Relaxed structures from a DFT study of an interstitial N2 molecule in amorphous InGaZnO4 of low density (5.53 g/cm³)

They can include metastable forms and reference structures, such as a clean host or a free molecule. Learned potentials proposed many of the starting structures, and made any amorphous part.

A periodic cell (Ga24In24N2O96Zn24), relaxed in r2SCAN:
170
Lattice="12.9385 0 0 0 12.9385 0 0 0 12.9385" pbc="T T T"
O 10.482 4.179 0.003
O 1.096 8.052 0.315
O 4.008 9.963 0.388
Ga 7.227 11.296 0.388
Ga 3.029 0.464 0.578
O 9.942 7.066 0.606
O 5.588 2.304 0.724
O 1.217 0.032 0.819
O 7.458 5.152 0.798
Ga 9.364 0.392 0.912
Zn 0.701 1.871 0.941
O 2.179 5.237 0.857
O 2.762 2.309 1.174
O 11.218 0.025 1.347
O 12.817 3.487 1.35
O 5.509 7.583 1.394
In 12.801 11.402 1.396
In 4.013 6.117 1.567
O 4.281 12.678 1.632
Zn 6.308 3.878 1.664
Zn 11.243 7.845 1.662
N 9.053 9.407 1.69
O 1.778 10.257 1.676
O 7.655 12.826 1.757
In 10.828 3.529 1.958
N 9.607 10.314 1.961
O 6.469 10.437 1.968
Ga 0.846 4.882 2.094
In 8.626 6.317 2.087
O 12.092 9.436 2.174
In 5.859 0.92 2.445
In 1.151 8.29 2.428
In 3.845 10.767 2.358
O 9.704 1.837 2.497
O 12.804 6.429 2.505
O 4.615 4.412 2.748
Ga 6.214 8.747 2.703
Ga 3.22 3.119 2.837
O 9.217 4.506 2.933
O 2.835 7.156 2.92
O 6.878 2.736 3.214
Zn 11.004 0.259 3.271
O 10.264 7.182 3.351
O 7.424 7.508 3.379
Zn 7.513 11.586 3.382
O 1.715 3.959 3.486
O 12.557 11.686 3.643
O 4.253 1.849 3.67
Ga 8.657 2.899 3.682
O 11.792 4.191 3.769
O 4.746 9.297 3.791
Ga 11.559 6.003 3.927
Ga 12.129 9.926 4.011
O 3.463 11.675 4.238
O 6.21 12.759 4.201
Zn 3.851 7.568 4.419
Zn 9.135 8.417 4.433
O 0.663 8.88 4.364
O 9.644 12.47 4.443
O 1.577 1.145 4.549
O 8.058 10.094 4.473
Ga 3.316 0.52 4.607
In 0.259 2.863 4.659
In 5.588 3.567 4.719
O 11.805 1.288 4.839
O 10.746 9.692 5.189
Zn 6.989 6.689 5.267
O 9.074 2.583 5.428
O 7.149 4.783 5.351
Zn 4.589 10.557 5.399
Ga 9.229 11.034 5.519
In 0.248 12.655 5.474
O 12.092 6.465 5.604
O 3.78 3.794 5.675
O 5.159 7.034 5.695
Zn 0.718 7.629 5.803
O 8.593 7.416 5.997
In 10.071 0.866 6.098
O 2.523 6.92 6.136
In 6.278 0.291 6.192
O 3.978 0.788 6.343
Zn 2.525 5.028 6.293
O 6.193 2.387 6.481
O 0.064 3.885 6.498
O 1.651 11.478 6.547
O 8.292 12.671 6.672
O 11.51 11.938 6.773
In 8.131 3.771 6.88
O 5.543 11.348 6.879
Ga 11.814 5.285 6.967
Ga 4.096 7.443 7.122
O 3.935 9.302 7.131
O 0.24 8.764 7.28
In 11.421 9.877 7.335
O 9.168 10.214 7.269
O 0.667 0.914 7.396
In 4.225 2.748 7.436
Ga 8.803 8.348 7.49
O 10.172 4.744 7.573
In 2.573 0.029 7.712
Zn 12.598 2.531 7.806
In 1.931 9.907 7.824
O 10.933 1.485 7.961
O 2.585 4.252 8.078
O 10.516 8.115 8.209
Zn 8.215 11.598 8.256
O 12.805 5.926 8.405
Ga 4.94 10.49 8.464
O 8.154 2.455 8.571
O 7.428 8.147 8.658
In 12.268 12.708 8.669
O 7.741 5.044 8.776
O 4.523 6.695 8.78
O 3.292 11.355 8.928
O 3.321 1.513 8.957
O 5.257 3.776 8.989
Zn 0.245 7.707 9.005
Ga 1.151 4.835 9.081
O 12.549 10.656 9.124
Zn 6.502 6.509 9.208
O 2.086 8.35 9.173
Ga 9.565 5.046 9.304
O 6.561 11.181 9.351
O 0.272 3.27 9.595
Ga 6.895 3.298 9.62
In 9.674 1.523 9.671
Zn 3.786 4.71 9.769
O 4.972 9.233 9.929
O 8.616 12.626 9.887
Ga 3.641 7.911 9.998
Ga 10.431 8.191 10.066
O 0.982 12.935 10.091
O 10.132 3.533 10.346
O 2.209 5.74 10.297
In 7.309 9.313 10.34
O 11.087 0.13 10.447
O 6.323 1.495 10.413
In 1.728 1.916 10.468
O 9.908 6.445 10.463
O 9.434 9.685 10.46
Ga 6.883 12.629 10.496
Zn 4.457 1.623 10.586
O 12.207 8.352 10.618
Zn 2.566 11.831 10.709
Ga 12.848 10.079 10.887
O 3.303 3.179 11.093
O 6.394 7.025 11.195
Zn 9.979 11.488 11.214
O 7.207 4.003 11.316
O 1.69 10.27 11.38
In 11.983 3.594 11.476
Zn 12.585 0.043 11.73
O 3.245 0.45 11.682
O 12.603 5.537 11.723
O 3.386 7.743 11.83
O 0.154 1.929 11.973
In 1.53 6.372 12.132
Zn 8.861 3.552 12.201
Ga 6.488 5.495 12.193
Zn 10.818 6.098 12.215
O 12.094 11.131 12.22
O 6.31 12.486 12.206
O 6.977 9.708 12.297
Zn 6.843 1.464 12.503
O 8.778 1.642 12.533
In 5.285 8.546 12.48
O 4.801 5.097 12.826
O 9.006 11.752 12.831
Zn 3.933 3.375 12.886
Ga 2.321 9.411 12.869

A periodic cell (Ga24In24N2O96Zn24), relaxed in HSE06:
170
Lattice="12.9385 0 0 0 12.9385 0 0 0 12.9385" pbc="T T T"
O 1.128 8.028 0.314
O 4.007 9.922 0.418
Ga 7.225 11.278 0.373
Ga 3.021 0.454 0.579
O 9.959 7.039 0.63
O 5.586 2.285 0.744
O 1.211 0.032 0.829
O 7.437 5.154 0.823
Ga 9.351 0.373 0.92
Zn 0.717 1.884 0.925
O 2.174 5.237 0.87
O 2.763 2.298 1.184
O 12.807 3.48 1.365
O 5.494 7.562 1.397
In 12.796 11.403 1.396
O 11.194 12.935 1.364
In 4.009 6.095 1.588
N 9.06 9.394 1.624
O 4.273 12.661 1.628
Zn 6.298 3.862 1.679
Zn 11.255 7.827 1.689
O 1.767 10.247 1.664
O 7.643 12.827 1.757
N 9.623 10.27 1.943
O 6.516 10.411 1.947
In 10.823 3.529 1.953
Ga 0.84 4.869 2.101
In 8.632 6.305 2.085
O 12.107 9.431 2.175
In 1.162 8.279 2.417
In 3.798 10.766 2.358
In 5.845 0.904 2.455
O 9.717 1.844 2.508
O 12.816 6.424 2.517
Ga 6.212 8.737 2.679
Ga 3.217 3.108 2.847
O 4.607 4.398 2.763
O 9.214 4.497 2.922
O 2.847 7.163 2.915
O 6.877 2.723 3.233
Zn 11.008 0.26 3.281
O 10.268 7.16 3.362
O 7.429 7.504 3.356
Zn 7.5 11.565 3.371
O 1.706 3.937 3.487
O 4.24 1.833 3.675
Ga 8.661 2.896 3.682
O 12.574 11.684 3.65
O 11.796 4.192 3.756
O 4.755 9.321 3.762
Ga 11.573 5.997 3.935
Ga 12.163 9.923 4.007
O 3.451 11.685 4.23
O 6.203 12.742 4.199
O 0.683 8.865 4.35
Zn 3.848 7.611 4.417
Zn 9.135 8.4 4.425
O 8.104 10.096 4.456
O 9.659 12.476 4.469
Ga 3.294 0.523 4.622
O 1.56 1.153 4.583
In 0.242 2.867 4.671
In 5.603 3.551 4.733
O 11.802 1.29 4.85
O 10.786 9.689 5.19
Zn 6.992 6.685 5.259
O 9.071 2.6 5.432
O 7.135 4.78 5.383
Zn 4.612 10.591 5.373
Ga 9.294 11.008 5.492
In 0.232 12.66 5.486
O 12.106 6.448 5.609
O 3.812 3.796 5.688
O 5.167 7.065 5.682
Zn 0.716 7.633 5.808
O 8.577 7.441 6.002
In 10.057 0.881 6.096
O 2.544 6.95 6.137
In 6.292 0.297 6.177
Zn 2.608 5.069 6.306
O 3.96 0.79 6.351
O 6.181 2.372 6.482
O 0.008 3.861 6.504
O 1.637 11.49 6.554
O 8.284 12.734 6.687
O 11.516 11.931 6.78
In 8.137 3.778 6.89
O 5.554 11.369 6.867
Ga 11.807 5.284 6.978
Ga 4.123 7.475 7.114
O 3.947 9.327 7.106
O 9.173 10.237 7.248
O 0.252 8.787 7.279
In 11.434 9.886 7.345
O 0.652 0.899 7.42
In 4.23 2.737 7.438
Ga 8.803 8.377 7.486
O 10.16 4.765 7.585
In 2.557 0.038 7.71
Zn 12.591 2.518 7.82
In 1.961 9.905 7.786
O 10.923 1.472 7.953
O 2.582 4.263 8.07
O 10.511 8.149 8.208
Zn 8.213 11.625 8.23
O 12.818 5.937 8.396
Ga 4.942 10.521 8.444
O 8.153 2.485 8.583
O 7.454 8.159 8.676
In 12.257 12.702 8.676
O 7.732 5.05 8.789
O 4.531 6.72 8.764
O 3.288 11.368 8.909
O 3.3 1.521 8.95
O 5.245 3.758 8.996
Zn 0.26 7.723 9.004
Ga 1.15 4.838 9.075
O 12.498 10.667 9.146
Zn 6.51 6.532 9.227
O 2.104 8.37 9.15
Ga 9.55 5.047 9.314
O 6.564 11.209 9.335
In 9.674 1.529 9.644
O 0.28 3.275 9.598
Ga 6.886 3.308 9.632
Zn 3.77 4.693 9.77
O 4.988 9.251 9.88
O 8.617 12.647 9.877
Ga 3.657 7.938 9.977
O 0.972 0.005 10.097
Ga 10.424 8.205 10.061
O 10.138 3.526 10.342
O 2.199 5.732 10.302
In 7.295 9.353 10.322
O 11.079 0.146 10.44
O 6.314 1.5 10.424
In 1.72 1.915 10.469
O 9.918 6.452 10.455
O 9.419 9.688 10.462
Ga 6.89 12.647 10.485
Zn 4.442 1.611 10.572
O 12.199 8.363 10.609
Zn 2.551 11.829 10.695
Ga 12.84 10.085 10.894
O 3.29 3.163 11.1
O 6.367 7.002 11.213
Zn 9.963 11.5 11.204
O 7.213 4.009 11.324
O 1.684 10.267 11.383
In 11.983 3.599 11.47
Zn 12.575 0.051 11.722
O 3.24 0.439 11.685
O 12.608 5.525 11.743
O 3.397 7.761 11.799
O 0.15 1.942 11.967
In 1.537 6.349 12.137
Zn 8.869 3.521 12.192
Ga 6.479 5.481 12.214
Zn 10.807 6.087 12.208
O 12.105 11.139 12.228
O 6.319 12.469 12.189
O 6.945 9.699 12.27
Zn 6.835 1.435 12.524
In 5.285 8.518 12.492
O 8.764 1.632 12.566
O 8.994 11.745 12.827
Zn 3.932 3.358 12.891
O 10.486 4.16 12.935
O 4.797 5.08 12.855
Ga 2.33 9.395 12.855
